Relaxed structures from a DFT study of interstitial C at the prismatic ⟨a⟩ edge dislocation in Ru (P63/mmc)

They can include metastable forms and reference structures, such as a clean host or a free molecule. Learned potentials proposed many of the starting structures, and made any amorphous part.

The defect in the dipole's cell (CRu648), relaxed in PBEsol with the first 422 atoms held:
649
Lattice="36.5623 0 0 1.2785 27.9945 0 0 0 8.4954" pbc="T T T"
Ru 33.139 1.44 0.001
Ru 16.396 1.511 0.001
Ru 13.59 1.647 0.001
Ru 35.95 1.571 0.001
Ru 2.203 1.706 0.001
Ru 5.069 1.844 0.001
Ru 10.767 1.772 0.001
Ru 7.897 1.909 0.001
Ru 20.654 3.629 0.001
Ru 28.887 3.576 0.001
Ru 17.89 3.741 0.001
Ru 31.65 3.666 0.001
Ru 34.426 3.784 0.001
Ru 0.657 3.914 0.001
Ru 15.121 3.865 0.001
Ru 12.313 3.998 0.001
Ru 3.474 4.056 0.001
Ru 9.509 4.143 0.001
Ru 6.395 4.243 0.001
Ru 22.066 5.915 0.001
Ru 24.777 5.869 0.001
Ru 27.488 5.876 0.001
Ru 30.207 5.932 0.001
Ru 19.352 6 0.001
Ru 32.933 6.026 0.001
Ru 16.627 6.112 0.001
Ru 35.669 6.143 0.001
Ru 13.882 6.231 0.001
Ru 1.887 6.271 0.001
Ru 4.671 6.44 0
Ru 8.126 6.424 0.002
Ru 11.076 6.373 0.001
Ru 23.445 8.224 0.001
Ru 26.122 8.202 0.002
Ru 28.802 8.229 0.001
Ru 20.774 8.295 0.001
Ru 31.477 8.304 0.001
Ru 18.115 8.397 0.001
Ru 34.137 8.417 0.001
Ru 15.479 8.521 0.001
Ru 36.764 8.554 0.001
Ru 2.775 8.739 0.001
Ru 12.884 8.674 0.001
Ru 5.314 8.927 0
Ru 10.343 8.872 0.001
Ru 7.816 8.973 0
Ru 24.787 10.545 0.002
Ru 27.44 10.544 0.001
Ru 22.142 10.601 0.001
Ru 30.089 10.6 0.002
Ru 19.509 10.702 0.001
Ru 32.725 10.705 0.001
Ru 16.89 10.828 0.001
Ru 35.343 10.842 0.001
Ru 1.378 11.002 0.001
Ru 14.286 10.968 0.001
Ru 11.699 11.111 0
Ru 3.963 11.15 0
Ru 9.12 11.232 0
Ru 6.54 11.268 0
Ru 18.256 13.143 0.001
Ru 33.964 13.14 0.001
Ru 15.657 13.281 0.001
Ru 36.562 13.297 0.001
Ru 2.6 13.446 0.001
Ru 13.059 13.422 0.001
Ru 10.453 13.534 0
Ru 5.211 13.555 0
Ru 7.834 13.588 0
Ru 17.01 15.596 0.001
Ru 35.2 15.591 0.001
Ru 1.245 15.732 0.001
Ru 14.404 15.726 0.001
Ru 3.868 15.844 0.001
Ru 11.784 15.834 0.001
Ru 6.508 15.903 0
Ru 9.151 15.898 0
Ru 15.769 18.034 0.001
Ru 36.43 18.025 0.001
Ru 2.503 18.141 0.001
Ru 13.133 18.141 0.001
Ru 5.159 18.216 0.001
Ru 7.822 18.243 0
Ru 10.483 18.217 0.001
Ru 1.092 20.422 0.001
Ru 14.523 20.439 0.001
Ru 3.776 20.514 0.001
Ru 11.845 20.524 0.001
Ru 6.469 20.566 0.001
Ru 9.158 20.57 0.001
Ru 2.343 22.786 0.001
Ru 13.249 22.813 0.001
Ru 5.077 22.868 0.001
Ru 7.804 22.904 0.001
Ru 10.526 22.884 0.001
Ru 37.432 25.022 0.001
Ru 3.651 25.136 0.001
Ru 14.694 25.067 0.001
Ru 6.417 25.216 0.001
Ru 9.171 25.229 0.001
Ru 11.925 25.176 0.001
Ru 35.924 27.229 0.001
Ru 16.175 27.292 0.001
Ru 2.173 27.36 0.001
Ru 13.38 27.418 0.001
Ru 4.981 27.483 0.001
Ru 10.567 27.534 0.001
Ru 7.786 27.562 0.001
Ru 14.957 0.839 2.125
Ru 34.579 0.771 2.125
Ru 0.827 0.902 2.125
Ru 3.659 1.037 2.125
Ru 12.157 0.965 2.125
Ru 6.496 1.134 2.125
Ru 9.307 1.102 2.125
Ru 19.245 2.928 2.125
Ru 30.288 2.863 2.125
Ru 16.472 3.05 2.125
Ru 33.07 2.978 2.125
Ru 35.86 3.106 2.125
Ru 2.108 3.243 2.125
Ru 13.678 3.187 2.125
Ru 10.872 3.315 2.124
Ru 4.968 3.399 2.125
Ru 7.934 3.515 2.124
Ru 23.413 5.112 2.125
Ru 26.134 5.093 2.125
Ru 28.861 5.13 2.125
Ru 20.689 5.183 2.125
Ru 31.595 5.213 2.125
Ru 17.957 5.288 2.125
Ru 34.339 5.323 2.125
Ru 0.541 5.446 2.125
Ru 15.217 5.404 2.125
Ru 12.43 5.527 2.125
Ru 3.346 5.568 2.125
Ru 6.318 5.638 2.125
Ru 9.603 5.611 2.124
Ru 24.779 7.427 2.125
Ru 27.469 7.432 2.125
Ru 22.092 7.472 2.125
Ru 30.161 7.484 2.125
Ru 19.414 7.556 2.125
Ru 32.845 7.577 2.125
Ru 16.748 7.666 2.125
Ru 35.508 7.695 2.125
Ru 1.57 7.84 2.125
Ru 14.112 7.795 2.125
Ru 4.108 8.04 2.125
Ru 6.596 8.019 2.122
Ru 11.534 7.96 2.124
Ru 9.025 8.075 2.125
Ru 23.453 9.779 2.125
Ru 26.115 9.755 2.125
Ru 28.778 9.782 2.125
Ru 20.803 9.855 2.125
Ru 31.433 9.858 2.125
Ru 18.169 9.961 2.125
Ru 34.069 9.974 2.125
Ru 15.552 10.085 2.125
Ru 36.681 10.11 2.125
Ru 12.957 10.219 2.124
Ru 2.706 10.267 2.124
Ru 5.28 10.43 2.124
Ru 10.38 10.374 2.124
Ru 7.823 10.495 2.124
Ru 19.533 12.269 2.125
Ru 32.691 12.267 2.125
Ru 16.926 12.399 2.125
Ru 35.298 12.409 2.125
Ru 14.328 12.541 2.125
Ru 1.331 12.571 2.125
Ru 3.927 12.704 2.124
Ru 11.735 12.678 2.124
Ru 6.529 12.803 2.124
Ru 9.135 12.777 2.124
Ru 15.679 14.852 2.125
Ru 36.534 14.86 2.125
Ru 2.579 14.997 2.124
Ru 13.073 14.981 2.124
Ru 5.198 15.096 2.124
Ru 7.83 15.126 2.124
Ru 10.457 15.081 2.124
Ru 1.212 17.295 2.125
Ru 14.427 17.294 2.125
Ru 3.847 17.399 2.124
Ru 11.796 17.395 2.124
Ru 6.497 17.454 2.124
Ru 9.149 17.451 2.124
Ru 2.46 19.695 2.125
Ru 13.163 19.7 2.124
Ru 5.136 19.769 2.124
Ru 7.815 19.795 2.124
Ru 10.493 19.772 2.124
Ru 1.005 21.973 2.125
Ru 14.585 21.995 2.125
Ru 3.73 22.066 2.125
Ru 6.45 22.121 2.124
Ru 9.16 22.127 2.124
Ru 11.872 22.081 2.124
Ru 2.289 24.333 2.125
Ru 5.052 24.422 2.124
Ru 10.537 24.442 2.125
Ru 13.284 24.367 2.125
Ru 7.796 24.463 2.124
Ru 14.748 26.611 2.125
Ru 37.363 26.559 2.125
Ru 3.606 26.682 2.125
Ru 11.949 26.733 2.125
Ru 6.4 26.777 2.125
Ru 9.174 26.795 2.124
Ru 33.139 1.44 4.249
Ru 16.396 1.511 4.249
Ru 13.59 1.647 4.249
Ru 35.95 1.571 4.249
Ru 2.203 1.706 4.249
Ru 5.069 1.844 4.248
Ru 10.767 1.772 4.249
Ru 7.897 1.909 4.248
Ru 20.654 3.629 4.249
Ru 28.887 3.576 4.249
Ru 17.89 3.741 4.249
Ru 31.65 3.666 4.249
Ru 34.426 3.784 4.249
Ru 0.657 3.914 4.249
Ru 15.121 3.864 4.249
Ru 12.313 3.998 4.249
Ru 3.474 4.056 4.248
Ru 9.509 4.143 4.249
Ru 6.395 4.243 4.249
Ru 22.066 5.915 4.249
Ru 24.777 5.869 4.249
Ru 27.488 5.876 4.249
Ru 30.207 5.932 4.249
Ru 19.352 6 4.249
Ru 32.933 6.026 4.249
Ru 16.627 6.112 4.249
Ru 35.669 6.143 4.249
Ru 13.882 6.231 4.248
Ru 1.887 6.271 4.248
Ru 4.671 6.439 4.248
Ru 8.126 6.424 4.25
Ru 11.076 6.373 4.249
Ru 23.445 8.224 4.249
Ru 26.122 8.202 4.249
Ru 28.802 8.229 4.249
Ru 20.774 8.295 4.249
Ru 31.477 8.304 4.249
Ru 18.115 8.397 4.249
Ru 34.137 8.417 4.249
Ru 15.479 8.521 4.249
Ru 36.764 8.554 4.249
Ru 2.775 8.739 4.248
Ru 12.884 8.674 4.248
Ru 5.314 8.927 4.248
Ru 10.343 8.872 4.249
Ru 7.816 8.973 4.247
Ru 24.787 10.545 4.249
Ru 27.44 10.544 4.249
Ru 22.142 10.601 4.249
Ru 30.089 10.6 4.249
Ru 19.509 10.702 4.249
Ru 32.725 10.705 4.249
Ru 16.89 10.828 4.249
Ru 35.343 10.842 4.249
Ru 1.378 11.002 4.248
Ru 14.286 10.968 4.249
Ru 11.699 11.111 4.248
Ru 3.963 11.15 4.248
Ru 9.12 11.232 4.248
Ru 6.54 11.268 4.248
Ru 18.256 13.143 4.249
Ru 33.964 13.14 4.249
Ru 15.657 13.281 4.249
Ru 36.562 13.297 4.249
Ru 2.6 13.446 4.248
Ru 13.059 13.422 4.248
Ru 10.453 13.534 4.248
Ru 5.211 13.555 4.248
Ru 7.834 13.588 4.248
Ru 17.01 15.596 4.249
Ru 35.2 15.591 4.249
Ru 1.245 15.732 4.248
Ru 14.404 15.726 4.248
Ru 3.868 15.844 4.248
Ru 11.784 15.834 4.248
Ru 6.508 15.903 4.248
Ru 9.151 15.898 4.248
Ru 15.769 18.034 4.249
Ru 36.43 18.025 4.249
Ru 2.503 18.141 4.248
Ru 13.133 18.141 4.248
Ru 5.159 18.216 4.248
Ru 7.822 18.243 4.248
Ru 10.483 18.217 4.248
Ru 1.092 20.422 4.249
Ru 14.523 20.439 4.248
Ru 3.776 20.514 4.248
Ru 11.845 20.524 4.248
Ru 6.469 20.566 4.248
Ru 9.158 20.57 4.248
Ru 2.343 22.786 4.249
Ru 13.249 22.813 4.248
Ru 5.077 22.868 4.248
Ru 7.804 22.904 4.248
Ru 10.526 22.884 4.248
Ru 37.432 25.022 4.249
Ru 3.651 25.136 4.249
Ru 14.694 25.067 4.249
Ru 6.417 25.216 4.248
Ru 9.171 25.229 4.248
Ru 11.925 25.176 4.248
Ru 35.924 27.229 4.249
Ru 16.175 27.292 4.249
Ru 2.173 27.36 4.249
Ru 13.38 27.418 4.249
Ru 4.981 27.483 4.249
Ru 10.567 27.534 4.248
Ru 7.786 27.562 4.248
Ru 14.957 0.839 6.372
Ru 34.579 0.771 6.373
Ru 0.827 0.902 6.372
Ru 3.659 1.037 6.372
Ru 12.157 0.965 6.373
Ru 6.496 1.134 6.372
Ru 9.307 1.102 6.372
Ru 19.245 2.928 6.373
Ru 30.288 2.863 6.373
Ru 16.472 3.05 6.373
Ru 33.07 2.978 6.373
Ru 35.86 3.106 6.372
Ru 2.108 3.243 6.372
Ru 13.678 3.187 6.373
Ru 10.872 3.315 6.372
Ru 4.968 3.399 6.372
Ru 7.934 3.515 6.372
Ru 23.413 5.112 6.373
Ru 26.134 5.093 6.373
Ru 28.861 5.13 6.373
Ru 20.689 5.183 6.373
Ru 31.595 5.213 6.373
Ru 17.957 5.288 6.373
Ru 34.339 5.323 6.372
Ru 0.541 5.446 6.372
Ru 15.217 5.404 6.373
Ru 12.43 5.527 6.373
Ru 3.346 5.568 6.373
Ru 6.318 5.638 6.373
Ru 9.602 5.611 6.372
Ru 24.779 7.427 6.373
Ru 27.469 7.432 6.373
Ru 22.092 7.472 6.373
Ru 30.161 7.484 6.373
Ru 19.414 7.556 6.373
Ru 32.845 7.577 6.372
Ru 16.748 7.666 6.373
Ru 35.508 7.695 6.373
Ru 1.57 7.84 6.373
Ru 14.112 7.795 6.372
Ru 4.108 8.04 6.372
Ru 6.596 8.019 6.37
Ru 11.534 7.96 6.372
Ru 9.025 8.075 6.372
Ru 23.453 9.779 6.373
Ru 26.115 9.755 6.373
Ru 28.778 9.782 6.373
Ru 20.803 9.855 6.373
Ru 31.433 9.858 6.373
Ru 18.169 9.961 6.373
Ru 34.069 9.974 6.373
Ru 15.552 10.085 6.372
Ru 36.681 10.11 6.372
Ru 12.957 10.219 6.372
Ru 2.706 10.267 6.372
Ru 5.28 10.43 6.371
Ru 10.38 10.374 6.372
Ru 7.823 10.495 6.371
Ru 19.533 12.269 6.373
Ru 32.691 12.267 6.373
Ru 16.926 12.399 6.372
Ru 35.298 12.409 6.372
Ru 14.328 12.541 6.372
Ru 1.331 12.571 6.372
Ru 3.927 12.704 6.372
Ru 11.735 12.678 6.372
Ru 6.529 12.803 6.371
Ru 9.135 12.777 6.371
Ru 15.679 14.852 6.372
Ru 36.534 14.86 6.372
Ru 2.579 14.997 6.372
Ru 13.073 14.981 6.372
Ru 5.198 15.096 6.371
Ru 7.83 15.126 6.372
Ru 10.457 15.081 6.371
Ru 1.212 17.295 6.372
Ru 14.427 17.294 6.372
Ru 3.847 17.399 6.372
Ru 11.796 17.395 6.372
Ru 6.497 17.454 6.372
Ru 9.149 17.451 6.372
Ru 2.46 19.695 6.372
Ru 13.163 19.7 6.372
Ru 5.136 19.769 6.372
Ru 7.815 19.795 6.372
Ru 10.493 19.772 6.372
Ru 1.005 21.973 6.372
Ru 14.585 21.995 6.372
Ru 3.73 22.066 6.372
Ru 6.45 22.121 6.372
Ru 9.16 22.127 6.372
Ru 11.872 22.081 6.372
Ru 2.289 24.333 6.372
Ru 5.052 24.422 6.372
Ru 10.537 24.442 6.372
Ru 13.284 24.367 6.372
Ru 7.796 24.463 6.372
Ru 14.748 26.611 6.372
Ru 37.363 26.559 6.372
Ru 3.606 26.682 6.372
Ru 11.949 26.733 6.372
Ru 6.4 26.777 6.372
Ru 9.174 26.795 6.372
Ru 24.768 1.196 0.001
Ru 27.542 1.22 0.001
Ru 21.994 1.254 0.001
Ru 30.345 1.326 0.001
Ru 19.191 1.384 0.001
Ru 23.402 3.55 0.001
Ru 26.141 3.532 0.001
Ru 23.478 12.911 0.002
Ru 26.107 12.867 0.002
Ru 28.738 12.904 0.002
Ru 20.861 13.009 0.002
Ru 31.357 13.003 0.001
Ru 24.797 15.205 0.002
Ru 27.406 15.196 0.002
Ru 22.195 15.308 0.001
Ru 30.01 15.293 0.002
Ru 19.605 15.447 0.001
Ru 32.603 15.432 0.001
Ru 26.098 17.515 0.002
Ru 23.533 17.581 0.002
Ru 28.658 17.565 0.002
Ru 31.227 17.742 0.002
Ru 20.967 17.768 0.001
Ru 18.377 17.905 0.001
Ru 33.816 17.887 0.001
Ru 24.865 19.882 -0.001
Ru 27.332 19.887 0.006
Ru 22.38 20.029 0.002
Ru 29.811 19.987 0.001
Ru 19.806 20.198 0.001
Ru 32.372 20.167 0.001
Ru 17.181 20.327 0.001
Ru 34.993 20.303 0.001
Ru 24.23 22.373 0
Ru 27.859 22.368 0.002
Ru 30.68 22.427 0.001
Ru 21.437 22.457 0.001
Ru 18.712 22.591 0.001
Ru 33.422 22.558 0.002
Ru 15.973 22.708 0.001
Ru 36.172 22.676 0.001
Ru 26.042 24.444 0.002
Ru 23.058 24.684 0.002
Ru 29.042 24.652 0.001
Ru 20.249 24.814 0.001
Ru 31.859 24.77 0.001
Ru 17.46 24.945 0.001
Ru 34.659 24.898 0.001
Ru 27.446 26.847 0.001
Ru 24.648 26.866 0.001
Ru 21.782 27.028 0.001
Ru 30.309 26.985 0.001
Ru 33.123 27.103 0.001
Ru 18.978 27.159 0.001
Ru 23.379 0.449 2.124
Ru 26.154 0.43 2.124
Ru 28.972 0.53 2.126
Ru 20.56 0.576 2.125
Ru 31.772 0.644 2.125
Ru 17.765 0.704 2.125
Ru 22.016 2.815 2.125
Ru 24.768 2.763 2.126
Ru 27.521 2.781 2.125
Ru 24.786 12.097 2.126
Ru 27.43 12.095 2.126
Ru 22.151 12.159 2.125
Ru 30.068 12.156 2.125
Ru 26.101 14.406 2.124
Ru 28.725 14.446 2.126
Ru 23.479 14.455 2.127
Ru 20.873 14.566 2.126
Ru 31.335 14.555 2.126
Ru 18.277 14.711 2.125
Ru 33.934 14.705 2.125
Ru 24.806 16.749 2.124
Ru 27.388 16.734 2.125
Ru 22.226 16.876 2.126
Ru 29.969 16.854 2.125
Ru 19.641 17.019 2.125
Ru 32.556 17 2.125
Ru 17.042 17.164 2.126
Ru 35.155 17.157 2.125
Ru 23.576 19.107 2.123
Ru 28.614 19.074 2.125
Ru 21.037 19.315 2.124
Ru 31.152 19.277 2.123
Ru 33.733 19.446 2.126
Ru 18.448 19.47 2.126
Ru 15.819 19.597 2.125
Ru 36.362 19.581 2.125
Ru 22.778 21.593 2.132
Ru 26.002 21.608 2.144
Ru 29.343 21.558 2.137
Ru 32.091 21.73 2.128
Ru 20.038 21.761 2.128
Ru 17.299 21.883 2.125
Ru 34.846 21.855 2.126
Ru 24.405 23.835 2.145
Ru 27.672 23.805 2.146
Ru 21.616 23.995 2.122
Ru 30.491 23.956 2.123
Ru 18.811 24.133 2.126
Ru 33.305 24.092 2.127
Ru 36.083 24.215 2.125
Ru 16.045 24.255 2.125
Ru 26.047 26.055 2.129
Ru 23.181 26.209 2.124
Ru 28.905 26.174 2.126
Ru 20.344 26.349 2.125
Ru 31.754 26.302 2.125
Ru 34.562 26.432 2.125
Ru 17.542 26.485 2.125
Ru 26.101 19.01 2.153
Ru 24.768 1.194 4.249
Ru 27.541 1.22 4.249
Ru 21.994 1.254 4.249
Ru 30.345 1.325 4.249
Ru 19.191 1.384 4.249
Ru 26.141 3.532 4.249
Ru 23.401 3.55 4.249
Ru 23.477 12.91 4.249
Ru 26.107 12.87 4.249
Ru 28.738 12.903 4.25
Ru 20.862 13.01 4.249
Ru 31.356 13.004 4.249
Ru 24.799 15.209 4.25
Ru 27.404 15.198 4.25
Ru 22.197 15.315 4.249
Ru 30.008 15.299 4.25
Ru 19.605 15.447 4.249
Ru 32.603 15.432 4.249
Ru 26.101 17.493 4.25
Ru 23.546 17.604 4.249
Ru 31.226 17.741 4.25
Ru 20.97 17.769 4.249
Ru 18.379 17.906 4.249
Ru 33.815 17.888 4.249
Ru 24.893 19.95 4.248
Ru 22.382 20.014 4.249
Ru 29.817 19.965 4.248
Ru 19.815 20.197 4.249
Ru 32.363 20.164 4.249
Ru 17.182 20.328 4.249
Ru 34.993 20.304 4.249
Ru 24.316 22.362 4.249
Ru 27.739 22.365 4.248
Ru 30.643 22.43 4.249
Ru 21.476 22.462 4.248
Ru 18.714 22.59 4.248
Ru 33.419 22.556 4.249
Ru 15.974 22.709 4.249
Ru 36.17 22.676 4.249
Ru 26.033 24.439 4.25
Ru 29.039 24.636 4.249
Ru 23.058 24.677 4.249
Ru 20.256 24.811 4.249
Ru 31.85 24.766 4.249
Ru 17.462 24.945 4.249
Ru 34.657 24.897 4.249
Ru 24.642 26.875 4.249
Ru 27.449 26.854 4.249
Ru 21.787 27.024 4.249
Ru 30.304 26.98 4.249
Ru 33.123 27.102 4.249
Ru 18.979 27.158 4.249
Ru 28.65 17.575 4.25
Ru 27.315 19.971 4.253
Ru 26.101 19.01 6.348
Ru 25.999 21.607 6.339
Ru 23.379 0.449 6.374
Ru 26.154 0.43 6.374
Ru 28.972 0.53 6.372
Ru 20.56 0.576 6.372
Ru 31.772 0.644 6.372
Ru 17.765 0.704 6.372
Ru 22.016 2.815 6.373
Ru 24.768 2.763 6.372
Ru 27.521 2.781 6.373
Ru 24.786 12.097 6.373
Ru 27.43 12.095 6.373
Ru 22.151 12.159 6.373
Ru 30.068 12.156 6.373
Ru 26.101 14.406 6.375
Ru 28.725 14.446 6.373
Ru 23.479 14.455 6.372
Ru 20.873 14.566 6.372
Ru 31.335 14.555 6.372
Ru 18.276 14.711 6.373
Ru 33.934 14.705 6.373
Ru 24.806 16.749 6.374
Ru 27.388 16.733 6.376
Ru 22.226 16.876 6.373
Ru 29.969 16.854 6.374
Ru 19.641 17.019 6.373
Ru 32.556 17 6.373
Ru 17.042 17.164 6.372
Ru 35.155 17.157 6.372
Ru 23.576 19.107 6.374
Ru 28.614 19.074 6.374
Ru 21.037 19.315 6.374
Ru 31.152 19.277 6.375
Ru 33.733 19.446 6.372
Ru 18.448 19.47 6.372
Ru 15.819 19.597 6.372
Ru 36.362 19.581 6.373
Ru 22.776 21.593 6.365
Ru 29.344 21.558 6.362
Ru 32.091 21.731 6.37
Ru 20.038 21.761 6.37
Ru 17.299 21.883 6.372
Ru 34.846 21.855 6.373
Ru 24.404 23.837 6.351
Ru 27.671 23.805 6.351
Ru 21.616 23.995 6.374
Ru 30.491 23.956 6.375
Ru 18.81 24.133 6.371
Ru 33.305 24.092 6.372
Ru 36.082 24.215 6.372
Ru 16.045 24.254 6.372
Ru 26.047 26.055 6.369
Ru 23.18 26.21 6.373
Ru 28.905 26.174 6.372
Ru 20.344 26.349 6.372
Ru 31.754 26.302 6.373
Ru 34.562 26.432 6.373
Ru 17.542 26.485 6.372
C 26.053 21.594 8.488
